Relaxed structures from a DFT study of one Ti atom on free-standing monolayer h-BN with a single B vacancy, at 6% biaxial tension

They can include metastable forms and reference structures, such as a clean host or a free molecule. Learned potentials proposed many of the starting structures, and made any amorphous part.

A slab (B35N36Ti, net moment 3 μB), relaxed in r2SCAN+rVV10:
72
Lattice="15.8962 0 0 -7.9481 13.7665 0 0 0 14" pbc="T T F"
B 5.344 -0.001 0.007
B 7.947 0.002 0.007
B 10.549 -0.001 0.007
N 2.669 1.542 0.03
N 5.315 1.533 0.013
N 7.947 1.532 0.01
N 10.579 1.533 0.013
N 13.225 1.542 0.03
B 3.986 2.302 0.02
B 6.628 2.299 0.011
B 9.265 2.299 0.012
B 11.908 2.302 0.02
B -1.35 2.409 0.027
B 1.348 2.409 0.027
N 3.984 3.838 0.013
N 6.626 3.827 0.012
N 9.267 3.827 0.012
N 11.91 3.838 0.013
N -1.355 3.906 0.006
N 1.352 3.906 0.006
B -2.673 4.63 0.007
B -0.001 4.643 0.005
B 2.671 4.63 0.007
B 5.304 4.592 0.011
B 7.947 4.589 0.012
B 10.589 4.592 0.012
N -2.659 6.14 0.006
N -0.001 6.149 0.005
N 2.656 6.14 0.006
N 5.299 6.118 0.01
N 7.947 6.114 0.012
N 10.595 6.118 0.01
B -1.329 6.899 0.005
B 1.327 6.899 0.005
B 3.974 6.883 0.007
B 6.623 6.876 0.012
B 9.271 6.876 0.012
B 11.919 6.883 0.007
N -3.961 8.395 0.006
N -1.322 8.416 0.005
N 1.319 8.416 0.005
N 3.958 8.395 0.006
N 6.616 8.397 0.013
N 9.278 8.397 0.013
B -5.276 9.138 0.007
B 5.273 9.138 0.007
B -2.639 9.167 0.005
B -0.001 9.178 0.005
B 2.637 9.167 0.005
B 7.947 9.163 0.02
N -5.244 10.642 0.006
N 5.242 10.642 0.006
N -2.625 10.692 0.005
N -0.001 10.702 0.005
N 2.622 10.692 0.005
N 7.947 10.684 0.031
B -6.538 11.395 0.028
B -3.929 11.446 0.005
B 3.927 11.446 0.005
B 6.536 11.394 0.028
B -1.311 11.468 0.005
B 1.309 11.468 0.005
N -3.891 12.986 0.006
N -1.303 12.998 0.006
N 1.301 12.998 0.006
N 3.888 12.986 0.006
B -5.189 13.731 0.027
B 5.187 13.731 0.028
N -0.001 1.804 0.072
N -6.388 12.865 0.073
N 6.385 12.865 0.073
Ti -0.002 0.001 0.642
